Relaxed structures: Cmcm NiB(010) on P6/mmm LaZn5(10-10)

8 cells of NiB(010) on 3 of LaZn5(10-10), with [10-1] along [0001]; the film is strained by +1.1% and −2.4% in the plane and +0.7% along its normal. The learned potential PET-MAD placed the film on the substrate, for up to three pairs of terminations. DFT then relaxed up to 6 Å on each side of the interface, with the rest of the substrate held and the rest of the film rigid, and the same atoms of each slab alone.

The interface (48 B, 9 La, 48 Ni and 45 Zn atoms), relaxed in r2SCAN+rVV10:
150
Lattice="4.1829 0 0 0 16.2294 0 0 0 38.4" pbc="T T F"
Zn 2.087 1.277 7.455
Zn 2.086 4.127 7.458
Zn 2.087 6.687 7.455
Zn 2.086 9.537 7.458
Zn 2.087 12.097 7.455
Zn 2.086 14.946 7.458
Zn 4.177 2.7 7.808
Zn 4.177 8.11 7.808
Zn 4.177 13.519 7.808
La 0 5.407 9.469
La 0 10.817 9.469
La 0 16.227 9.469
Zn 2.089 2.702 9.63
Zn 2.089 8.112 9.63
Zn 2.089 13.522 9.63
Zn 4.181 2.702 11.096
Zn 4.181 8.111 11.096
Zn 4.181 13.521 11.096
Zn 2.09 1.341 11.87
Zn 2.091 4.071 11.863
Zn 2.09 6.751 11.87
Zn 2.091 9.48 11.863
Zn 2.09 12.161 11.87
Zn 2.091 14.89 11.863
Zn 0 0 12.61
Zn 0 5.41 12.61
Zn 0 10.82 12.61
Zn 2.091 0 14.171
La 0 2.705 14.171
Zn 2.091 5.41 14.171
La 0 8.115 14.171
Zn 2.091 10.82 14.171
La 0 13.524 14.171
Zn 0.004 10.659 15.85
Zn 0.002 0.158 15.852
Zn 2.095 3.936 16.234
Zn 2.094 6.876 16.237
Zn 0.003 5.406 16.285
Zn 2.096 11.848 16.398
Zn 2.093 15.188 16.394
Zn 0.005 13.506 16.991
Zn 2.096 1.468 17.151
Zn 2.097 9.339 17.15
Zn 0.005 3.076 17.566
Zn 0.003 7.73 17.571
Zn 2.096 13.52 18.094
La 2.1 5.395 19.101
La 0.009 11.228 19.056
La 0.005 15.795 19.052
Zn 2.108 1.719 19.874
Zn 2.091 9.07 19.869
Zn 0.013 3.262 20.056
Zn 0.004 7.527 20.058
Zn 2.101 13.51 20.313
Ni 0.01 5.395 21.647
Ni 0.002 1.326 21.692
Ni 2.115 3.406 21.682
Ni 2.088 7.384 21.682
Ni 0.019 9.464 21.692
Ni 2.113 11.421 21.675
Ni 0.01 13.509 21.728
Ni 2.092 15.599 21.674
B 2.101 1.347 22.197
B 0.02 3.386 22.25
B 2.102 5.395 22.173
B 2.105 9.443 22.195
B 0.018 11.474 22.162
B 0.005 15.544 22.162
B 0.001 7.404 22.25
B 2.103 13.509 22.351
B 3.15 0.324 23.219
B 1.065 2.357 23.218
B 3.15 4.401 23.225
B 1.055 6.388 23.225
B 3.139 8.432 23.218
B 1.056 10.465 23.218
B 3.162 12.464 23.237
B 1.043 14.555 23.236
Ni 1.054 0.331 23.81
Ni 3.146 2.355 23.805
Ni 1.067 4.387 23.814
Ni 3.138 6.402 23.814
Ni 1.061 8.434 23.805
Ni 3.151 10.458 23.81
Ni 1.04 12.477 23.828
Ni 3.166 14.542 23.828
Ni 3.146 0.333 25.311
Ni 1.06 2.352 25.308
Ni 3.152 4.38 25.314
Ni 1.054 6.409 25.314
Ni 3.146 8.437 25.308
Ni 1.06 10.457 25.311
Ni 3.142 12.491 25.318
Ni 1.064 14.528 25.318
B 1.057 0.326 25.892
B 3.148 2.353 25.893
B 1.057 4.38 25.894
B 3.147 6.408 25.894
B 1.057 8.435 25.892
B 3.148 10.463 25.892
B 1.054 12.491 25.897
B 3.151 14.527 25.897
B 0.012 1.337 26.904
B 2.103 3.366 26.904
B 0.012 5.395 26.904
B 2.103 7.423 26.904
B 0.012 9.452 26.904
B 2.103 11.481 26.904
B 0.012 13.509 26.904
B 2.103 15.538 26.904
Ni 2.1 1.337 27.465
Ni 0.009 3.366 27.465
Ni 2.1 5.394 27.465
Ni 0.009 7.423 27.465
Ni 2.1 9.452 27.465
Ni 0.009 11.48 27.465
Ni 2.1 13.509 27.465
Ni 0.009 15.538 27.465
Ni 0.01 1.338 28.959
Ni 2.101 3.366 28.959
Ni 0.01 5.395 28.959
Ni 2.101 7.424 28.959
Ni 0.01 9.452 28.959
Ni 2.101 11.481 28.959
Ni 0.01 13.51 28.959
Ni 2.101 15.538 28.959
B 2.103 1.339 29.569
B 0.011 3.367 29.569
B 2.103 5.396 29.569
B 0.011 7.425 29.569
B 2.103 9.454 29.569
B 0.011 11.482 29.569
B 2.103 13.511 29.569
B 0.011 15.54 29.569
B 3.149 0.325 30.609
B 1.058 2.353 30.609
B 3.149 4.382 30.609
B 1.058 6.411 30.609
B 3.149 8.439 30.609
B 1.058 10.468 30.609
B 3.149 12.497 30.609
B 1.058 14.525 30.609
Ni 1.059 0.326 31.022
Ni 3.15 2.355 31.022
Ni 1.059 4.383 31.022
Ni 3.15 6.412 31.022
Ni 1.059 8.441 31.022
Ni 3.15 10.47 31.022
Ni 1.059 12.498 31.022
Ni 3.15 14.527 31.022

The strained slab of Cmcm NiB(010) alone (48 B and 48 Ni atoms), relaxed in r2SCAN+rVV10:
96
Lattice="4.1829 0 0 0 16.2294 0 0 0 22.4" pbc="T T F"
Ni 0.015 1.333 6.574
Ni 2.107 3.362 6.574
Ni 0.015 5.39 6.574
Ni 2.107 7.419 6.574
Ni 0.015 9.448 6.574
Ni 2.107 11.477 6.574
Ni 0.015 13.505 6.574
Ni 2.107 15.534 6.574
B 2.107 1.333 6.964
B 0.016 3.362 6.964
B 2.107 5.391 6.964
B 0.016 7.419 6.964
B 2.107 9.448 6.964
B 0.016 11.477 6.964
B 2.107 13.505 6.964
B 0.016 15.534 6.964
B 3.153 0.319 8.013
B 1.062 2.347 8.013
B 3.153 4.376 8.013
B 1.062 6.405 8.013
B 3.153 8.433 8.013
B 1.062 10.462 8.013
B 3.153 12.491 8.013
B 1.062 14.519 8.013
Ni 1.062 0.319 8.635
Ni 3.154 2.348 8.635
Ni 1.062 4.376 8.635
Ni 3.154 6.405 8.635
Ni 1.062 8.434 8.635
Ni 3.154 10.462 8.635
Ni 1.062 12.491 8.635
Ni 3.154 14.52 8.635
Ni 3.154 0.319 10.118
Ni 1.062 2.348 10.118
Ni 3.154 4.376 10.118
Ni 1.062 6.405 10.118
Ni 3.154 8.434 10.118
Ni 1.062 10.462 10.118
Ni 3.154 12.491 10.118
Ni 1.062 14.52 10.118
B 1.061 0.319 10.696
B 3.153 2.347 10.696
B 1.061 4.376 10.696
B 3.153 6.405 10.696
B 1.061 8.433 10.696
B 3.153 10.462 10.696
B 1.061 12.491 10.696
B 3.153 14.519 10.696
B 0.016 1.333 11.705
B 2.108 3.362 11.705
B 0.016 5.391 11.705
B 2.108 7.419 11.705
B 0.016 9.448 11.705
B 2.108 11.477 11.705
B 0.016 13.505 11.705
B 2.108 15.534 11.705
Ni 2.105 1.333 12.267
Ni 0.014 3.362 12.267
Ni 2.105 5.39 12.267
Ni 0.014 7.419 12.267
Ni 2.105 9.448 12.267
Ni 0.014 11.476 12.267
Ni 2.105 13.505 12.267
Ni 0.014 15.534 12.267
Ni 0.014 1.334 13.76
Ni 2.106 3.362 13.76
Ni 0.014 5.391 13.76
Ni 2.106 7.42 13.76
Ni 0.014 9.448 13.76
Ni 2.106 11.477 13.76
Ni 0.014 13.506 13.76
Ni 2.106 15.534 13.76
B 2.107 1.335 14.37
B 0.016 3.363 14.37
B 2.107 5.392 14.37
B 0.016 7.421 14.37
B 2.107 9.45 14.37
B 0.016 11.478 14.37
B 2.107 13.507 14.37
B 0.016 15.536 14.37
B 3.154 0.321 15.411
B 1.063 2.349 15.411
B 3.154 4.378 15.411
B 1.063 6.407 15.411
B 3.154 8.435 15.411
B 1.063 10.464 15.411
B 3.154 12.493 15.411
B 1.063 14.521 15.411
Ni 1.063 0.322 15.823
Ni 3.155 2.351 15.823
Ni 1.063 4.38 15.823
Ni 3.155 6.408 15.823
Ni 1.063 8.437 15.823
Ni 3.155 10.466 15.823
Ni 1.063 12.494 15.823
Ni 3.155 14.523 15.823

The interface (48 B, 9 La, 48 Ni and 45 Zn atoms), relaxed in r2SCAN+rVV10:
150
Lattice="4.1829 0 0 0 16.2294 0 0 0 38.4" pbc="T T F"
La 4.181 2.705 7.667
La 4.181 8.115 7.667
La 4.181 13.525 7.667
Zn 2.088 0.001 7.757
Zn 2.088 5.41 7.757
Zn 2.088 10.82 7.757
Zn 4.179 0.002 9.206
Zn 4.179 5.412 9.206
Zn 4.179 10.821 9.206
Zn 2.088 1.387 9.979
Zn 2.088 4.02 9.976
Zn 2.088 6.797 9.979
Zn 2.088 9.43 9.976
Zn 2.088 12.207 9.979
Zn 2.088 14.84 9.976
Zn 4.18 2.704 10.764
Zn 4.18 8.114 10.764
Zn 4.18 13.523 10.764
La 0.002 0 12.295
Zn 2.089 2.702 12.302
La 0.002 5.41 12.295
Zn 2.089 8.112 12.302
La 0.002 10.82 12.295
Zn 2.089 13.521 12.302
Zn 0 2.705 13.821
Zn 0 8.115 13.821
Zn 0 13.524 13.821
Zn 2.091 1.353 14.601
Zn 2.091 4.057 14.601
Zn 2.091 6.762 14.601
Zn 2.091 9.467 14.601
Zn 2.091 12.172 14.601
Zn 2.091 14.877 14.601
Zn 4.182 0.097 15.385
Zn 0 5.41 15.365
Zn 0.001 10.721 15.385
Zn 2.095 10.943 16.824
La 0 13.523 16.754
Zn 2.088 16.105 16.823
La 0.006 2.882 17.024
La 4.177 7.937 17.024
Zn 2.091 5.41 17.445
Zn 0.006 10.984 18.333
Zn 4.177 16.063 18.33
Zn 2.093 1.319 18.773
Zn 2.091 9.5 18.775
Zn 2.098 12.03 19.471
Zn 2.086 15.024 19.481
Zn 2.107 3.662 19.617
Zn 0 5.408 19.596
Zn 2.075 7.155 19.618
Zn 0 13.524 19.816
Zn 0.003 1.645 19.939
Zn 4.18 9.169 19.939
Ni 2.086 1.351 21.43
Ni 0.001 3.489 21.428
Ni 2.092 5.407 21.446
Ni 0 7.325 21.429
Ni 2.098 9.462 21.43
Ni 0.024 11.478 21.409
Ni 2.092 13.521 21.443
Ni 4.16 15.565 21.41
B 4.179 1.367 22.048
B 2.086 3.398 21.987
B 0 5.407 22.042
B 2.098 7.415 21.988
B 0.005 9.447 22.048
B 2.102 11.491 21.972
B 0 13.521 22.04
B 2.082 15.551 21.973
B 1.04 0.326 22.981
B 3.132 2.386 22.985
B 1.054 4.394 23.019
B 3.13 6.42 23.019
B 1.052 8.427 22.986
B 3.144 10.487 22.98
B 1.051 12.492 22.989
B 3.133 14.55 22.989
Ni 3.12 0.34 23.587
Ni 1.056 2.369 23.59
Ni 3.133 4.397 23.604
Ni 1.051 6.416 23.604
Ni 3.127 8.445 23.59
Ni 1.064 10.474 23.587
Ni 3.131 12.506 23.586
Ni 1.052 14.536 23.586
Ni 1.041 0.335 25.088
Ni 3.138 2.365 25.091
Ni 1.046 4.389 25.099
Ni 3.138 6.424 25.099
Ni 1.046 8.448 25.091
Ni 3.143 10.478 25.088
Ni 1.048 12.504 25.089
Ni 3.136 14.539 25.089
B 3.134 0.335 25.665
B 1.047 2.361 25.668
B 3.136 4.392 25.673
B 1.046 6.42 25.673
B 3.135 8.451 25.668
B 1.048 10.478 25.665
B 3.138 12.507 25.665
B 1.044 14.535 25.665
B 2.092 1.349 26.678
B 0 3.378 26.678
B 2.092 5.407 26.678
B 0 7.436 26.678
B 2.092 9.464 26.678
B 0 11.493 26.678
B 2.092 13.522 26.678
B 0 15.55 26.678
Ni 4.181 1.349 27.24
Ni 2.089 3.378 27.24
Ni 4.181 5.407 27.24
Ni 2.089 7.435 27.24
Ni 4.181 9.464 27.24
Ni 2.089 11.493 27.24
Ni 4.181 13.521 27.24
Ni 2.089 15.55 27.24
Ni 2.09 1.35 28.733
Ni 4.181 3.378 28.733
Ni 2.09 5.407 28.733
Ni 4.181 7.436 28.733
Ni 2.09 9.464 28.733
Ni 4.181 11.493 28.733
Ni 2.09 13.522 28.733
Ni 4.181 15.551 28.733
B 0 1.351 29.343
B 2.091 3.38 29.343
B 0 5.408 29.343
B 2.091 7.437 29.343
B 0 9.466 29.343
B 2.091 11.494 29.343
B 0 13.523 29.343
B 2.091 15.552 29.343
B 1.047 0.337 30.383
B 3.138 2.365 30.383
B 1.047 4.394 30.383
B 3.138 6.423 30.383
B 1.047 8.451 30.383
B 3.138 10.48 30.383
B 1.047 12.509 30.383
B 3.138 14.538 30.383
Ni 3.139 0.338 30.796
Ni 1.048 2.367 30.796
Ni 3.139 4.396 30.796
Ni 1.048 6.424 30.796
Ni 3.139 8.453 30.796
Ni 1.048 10.482 30.796
Ni 3.139 12.51 30.796
Ni 1.048 14.539 30.796

The interface (48 B, 9 La, 48 Ni and 45 Zn atoms), relaxed in r2SCAN+rVV10:
150
Lattice="4.1829 0 0 0 16.2294 0 0 0 38.4" pbc="T T F"
Zn 4.174 5.402 7.344
Zn 4.174 10.812 7.344
Zn 4.174 16.221 7.344
Zn 2.084 1.282 8.113
Zn 2.086 4.118 8.117
Zn 2.084 6.692 8.113
Zn 2.086 9.528 8.117
Zn 2.084 12.102 8.113
Zn 2.086 14.937 8.117
Zn 4.177 2.699 8.447
Zn 4.177 8.109 8.447
Zn 4.177 13.518 8.447
La 0.002 -0.002 10.326
Zn 2.09 2.702 10.29
La 0.002 5.408 10.326
Zn 2.09 8.112 10.29
La 0.002 10.818 10.326
Zn 2.09 13.522 10.29
Zn 4.182 2.702 11.859
Zn 4.182 8.112 11.859
Zn 4.182 13.522 11.859
Zn 2.091 1.353 12.601
Zn 2.091 4.057 12.601
Zn 2.091 6.762 12.601
Zn 2.091 9.467 12.601
Zn 2.091 12.172 12.601
Zn 2.091 14.877 12.601
Zn 0 0 13.382
Zn 0 5.41 13.382
Zn 0 10.82 13.382
La 0.016 2.694 14.927
Zn 2.114 5.408 14.911
La 0.018 8.12 14.949
Zn 2.08 10.816 14.931
Zn 2.081 16.214 14.918
La 4.14 13.525 14.975
Zn 0.033 5.399 16.445
Zn 4.165 10.823 16.465
Zn 4.167 16.223 16.473
Zn 2.096 1.31 17.268
Zn 2.134 4.052 17.267
Zn 2.138 6.731 17.304
Zn 2.099 9.462 17.311
Zn 2.029 12.177 17.343
Zn 2.035 14.852 17.318
Zn 0.029 2.678 17.968
Zn 0.042 8.054 18.029
Zn 4.087 13.522 18.108
La 4.152 0.043 19.549
La 0.091 5.313 19.522
La 4.136 10.767 19.519
Zn 2.147 2.641 19.583
Zn 2.175 8.103 19.676
Zn 1.799 13.509 19.889
Ni 3.458 13.515 21.746
Ni 3.03 1.393 21.782
Ni 1.191 3.317 21.768
Ni 1.111 7.403 21.793
Ni 3.07 9.406 21.798
Ni 1.334 11.497 21.83
Ni 1.414 15.45 21.805
Ni 3.041 5.416 21.896
B 1.085 9.43 22.248
B 1.042 1.252 22.266
B 3.22 3.379 22.296
B 1.027 5.349 22.316
B 3.177 7.424 22.294
B 3.333 11.48 22.277
B 1.303 13.489 22.295
B 3.401 15.574 22.301
B 0.056 2.319 23.271
B 0.028 6.402 23.317
B 0.12 10.444 23.286
B 2.334 12.512 23.344
B 0.234 14.525 23.307
B 2.225 0.305 23.354
B 2.11 4.341 23.366
B 2.12 8.411 23.355
Ni 0.127 0.31 23.931
Ni 2.151 2.326 23.923
Ni 0.057 4.35 23.922
Ni 0.067 8.425 23.916
Ni 2.213 10.454 23.932
Ni 0.174 12.484 23.913
Ni 2.295 14.513 23.929
Ni 2.118 6.397 23.954
Ni 2.206 0.308 25.432
Ni 0.08 2.333 25.414
Ni 2.17 4.351 25.428
Ni 0.065 6.393 25.423
Ni 2.176 8.424 25.425
Ni 0.115 10.451 25.413
Ni 2.232 12.485 25.42
Ni 0.154 14.505 25.42
B 0.108 0.307 26.009
B 2.183 2.332 25.999
B 0.09 4.358 26.005
B 2.178 6.389 26.005
B 0.095 8.422 26
B 2.199 10.453 25.995
B 0.121 12.479 25.997
B 2.217 14.509 26.002
B 3.241 1.321 27.01
B 1.149 3.349 27.01
B 3.241 5.378 27.01
B 1.149 7.407 27.01
B 3.241 9.435 27.01
B 1.149 11.464 27.01
B 3.241 13.493 27.01
B 1.149 15.521 27.01
Ni 1.147 1.32 27.571
Ni 3.238 3.349 27.571
Ni 1.147 5.378 27.571
Ni 3.238 7.406 27.571
Ni 1.147 9.435 27.571
Ni 3.238 11.464 27.571
Ni 1.147 13.492 27.571
Ni 3.238 15.521 27.571
Ni 3.239 1.321 29.065
Ni 1.147 3.35 29.065
Ni 3.239 5.378 29.065
Ni 1.147 7.407 29.065
Ni 3.239 9.436 29.065
Ni 1.147 11.464 29.065
Ni 3.239 13.493 29.065
Ni 1.147 15.522 29.065
B 1.149 1.322 29.674
B 3.24 3.351 29.674
B 1.149 5.379 29.674
B 3.24 7.408 29.674
B 1.149 9.437 29.674
B 3.24 11.465 29.674
B 1.149 13.494 29.674
B 3.24 15.523 29.674
B 2.196 0.308 30.715
B 0.104 2.337 30.715
B 2.196 4.365 30.715
B 0.104 6.394 30.715
B 2.196 8.423 30.715
B 0.104 10.451 30.715
B 2.196 12.48 30.715
B 0.104 14.509 30.715
Ni 0.105 0.309 31.128
Ni 2.196 2.338 31.128
Ni 0.105 4.367 31.128
Ni 2.196 6.396 31.128
Ni 0.105 8.424 31.128
Ni 2.196 10.453 31.128
Ni 0.105 12.482 31.128
Ni 2.196 14.51 31.128
